Relaxed structures: Fm-3m KBr(100) on Pnma GeSe(100)

4 cells of KBr(100) on 5 of GeSe(100), with [011] along [001]; the film is strained by +2.2% and −1.2% in the plane and +0.1% along its normal. The learned potential PET-MAD placed the film on the substrate, for up to three pairs of terminations. DFT then relaxed up to 6 Å on each side of the interface, with the rest of the substrate held and the rest of the film rigid, and the same atoms of each slab alone.

The interface (24 Br, 50 Ge, 24 K and 50 Se atoms), relaxed in r2SCAN+rVV10:
148
Lattice="0 4.5711 0 -18.9272 0 0 0 0 57.6" pbc="T T F"
Ge -16.094 2.819 6.629
Ge -12.308 2.819 6.629
Ge -8.523 2.819 6.629
Ge -4.737 2.819 6.629
Ge -0.952 2.819 6.629
Se -17.984 4.536 6.841
Se -14.198 4.536 6.841
Se -10.413 4.536 6.841
Se -6.628 4.536 6.841
Se -2.842 4.536 6.841
Se -16.09 2.262 9.102
Se -12.305 2.262 9.102
Se -8.519 2.262 9.102
Se -4.734 2.262 9.102
Se -0.948 2.262 9.102
Ge -17.983 0.552 9.318
Ge -14.198 0.552 9.318
Ge -10.412 0.552 9.318
Ge -6.627 0.552 9.318
Ge -2.841 0.552 9.318
Ge -16.088 4.04 12.145
Ge -12.303 4.04 12.145
Ge -8.517 4.04 12.145
Ge -4.732 4.04 12.145
Ge -0.946 4.04 12.145
Se -17.981 2.337 12.413
Se -14.195 2.337 12.413
Se -10.41 2.337 12.413
Se -6.625 2.337 12.413
Se -2.839 2.337 12.413
Se -16.088 0.052 14.641
Se -12.303 0.052 14.641
Se -8.517 0.052 14.641
Se -4.732 0.052 14.641
Se -0.946 0.052 14.641
Ge -17.981 1.754 14.909
Ge -14.195 1.754 14.909
Ge -10.41 1.754 14.909
Ge -6.625 1.754 14.909
Ge -2.839 1.754 14.909
Ge -16.088 2.817 17.597
Ge -12.303 2.817 17.597
Ge -8.517 2.817 17.597
Ge -4.732 2.817 17.597
Ge -0.946 2.817 17.597
Se -17.981 4.519 17.865
Se -14.195 4.519 17.865
Se -10.41 4.519 17.865
Se -6.625 4.519 17.865
Se -2.839 4.519 17.865
Se -16.088 2.234 20.093
Se -12.303 2.234 20.093
Se -8.517 2.234 20.093
Se -4.732 2.234 20.093
Se -0.946 2.234 20.093
Ge -17.981 0.531 20.361
Ge -14.195 0.531 20.361
Ge -10.41 0.531 20.361
Ge -6.625 0.531 20.361
Ge -2.839 0.531 20.361
Ge -16.088 4.04 23.049
Ge -12.303 4.04 23.049
Ge -8.517 4.04 23.049
Ge -4.732 4.04 23.049
Ge -0.946 4.04 23.049
Se -17.981 2.337 23.317
Se -14.195 2.337 23.317
Se -10.41 2.337 23.317
Se -6.625 2.337 23.317
Se -2.839 2.337 23.317
Se -16.088 0.052 25.546
Se -12.303 0.052 25.546
Se -8.517 0.052 25.546
Se -4.732 0.052 25.546
Se -0.946 0.052 25.546
Ge -17.981 1.754 25.814
Ge -14.195 1.754 25.814
Ge -10.41 1.754 25.814
Ge -6.625 1.754 25.814
Ge -2.839 1.754 25.814
Ge -16.072 2.843 28.627
Ge -4.735 2.844 28.625
Ge -0.94 2.843 28.61
Ge -12.292 2.841 28.664
Ge -8.518 2.841 28.662
Se -17.974 4.557 28.84
Se -14.187 4.557 28.824
Se -10.405 4.555 28.819
Se -6.622 4.557 28.824
Se -2.833 4.557 28.84
Se -16.086 2.262 31.126
Se -4.723 2.261 31.123
Se -0.941 2.272 31.101
Se -12.3 2.242 31.178
Se -8.507 2.243 31.175
Ge -14.213 0.524 31.326
Ge -10.403 0.51 31.341
Ge -6.595 0.524 31.324
Ge -17.988 0.556 31.306
Ge -2.822 0.556 31.306
K -17.494 3.247 34.509
K -3.285 3.246 34.508
K -8.014 3.285 34.548
Br -0.926 0.944 34.578
Br -15.122 0.985 34.594
Br -10.389 1.019 34.609
Br -5.655 0.983 34.594
K -12.763 3.285 34.55
K -5.654 0.979 37.85
K -0.928 0.977 37.837
Br -17.489 3.263 37.806
Br -12.758 3.268 37.822
Br -8.026 3.267 37.821
Br -3.294 3.263 37.805
K -15.13 0.98 37.851
K -10.391 0.982 37.862
Br -15.125 0.981 41.099
Br -10.393 0.981 41.099
Br -5.662 0.981 41.099
Br -0.93 0.981 41.099
K -17.491 3.267 41.099
K -12.759 3.267 41.099
K -8.027 3.267 41.099
K -3.296 3.267 41.099
K -15.125 0.981 44.377
K -10.393 0.981 44.377
K -5.662 0.981 44.377
K -0.93 0.981 44.377
Br -17.491 3.267 44.377
Br -12.759 3.267 44.377
Br -8.027 3.267 44.377
Br -3.296 3.267 44.377
Br -15.13 0.98 47.649
Br -10.398 0.98 47.649
Br -5.666 0.98 47.649
Br -0.934 0.98 47.649
K -17.479 3.275 47.66
K -12.747 3.275 47.66
K -8.016 3.275 47.66
K -3.284 3.275 47.66
K -15.124 0.981 50.915
K -10.392 0.981 50.915
K -5.661 0.981 50.915
K -0.929 0.981 50.915
Br -17.491 3.264 50.931
Br -12.759 3.264 50.931
Br -8.027 3.264 50.931
Br -3.296 3.264 50.931

The strained slab of Fm-3m KBr(100) alone (24 Br and 24 K atoms), relaxed in r2SCAN+rVV10:
48
Lattice="0 4.5711 0 -18.9272 0 0 0 0 30.24" pbc="T T F"
Br -15.141 0.995 6.928
Br -10.406 0.986 6.935
Br -5.673 0.967 6.928
Br -0.947 0.98 6.935
K -8.042 3.248 6.959
K -17.505 3.265 6.954
K -12.774 3.273 6.958
K -3.312 3.263 6.96
K -15.129 0.992 10.199
K -10.389 0.994 10.202
K -5.658 0.988 10.199
K -0.926 0.984 10.202
Br -17.491 3.272 10.216
Br -12.757 3.283 10.217
Br -8.023 3.28 10.216
Br -3.294 3.266 10.214
Br -15.128 0.984 13.48
Br -10.397 0.984 13.48
Br -5.665 0.984 13.48
Br -0.933 0.984 13.48
K -17.494 3.27 13.48
K -12.762 3.27 13.48
K -8.031 3.27 13.48
K -3.299 3.27 13.48
K -15.128 0.984 16.758
K -10.397 0.984 16.758
K -5.665 0.984 16.758
K -0.933 0.984 16.758
Br -17.494 3.27 16.758
Br -12.762 3.27 16.758
Br -8.031 3.27 16.758
Br -3.299 3.27 16.758
Br -15.133 0.983 20.03
Br -10.401 0.983 20.03
Br -5.67 0.983 20.03
Br -0.938 0.983 20.03
K -17.483 3.278 20.041
K -12.751 3.278 20.041
K -8.019 3.278 20.041
K -3.287 3.278 20.041
K -15.127 0.984 23.296
K -10.396 0.984 23.296
K -5.664 0.984 23.296
K -0.932 0.984 23.296
Br -17.494 3.267 23.312
Br -12.762 3.267 23.312
Br -8.03 3.267 23.312
Br -3.299 3.267 23.312
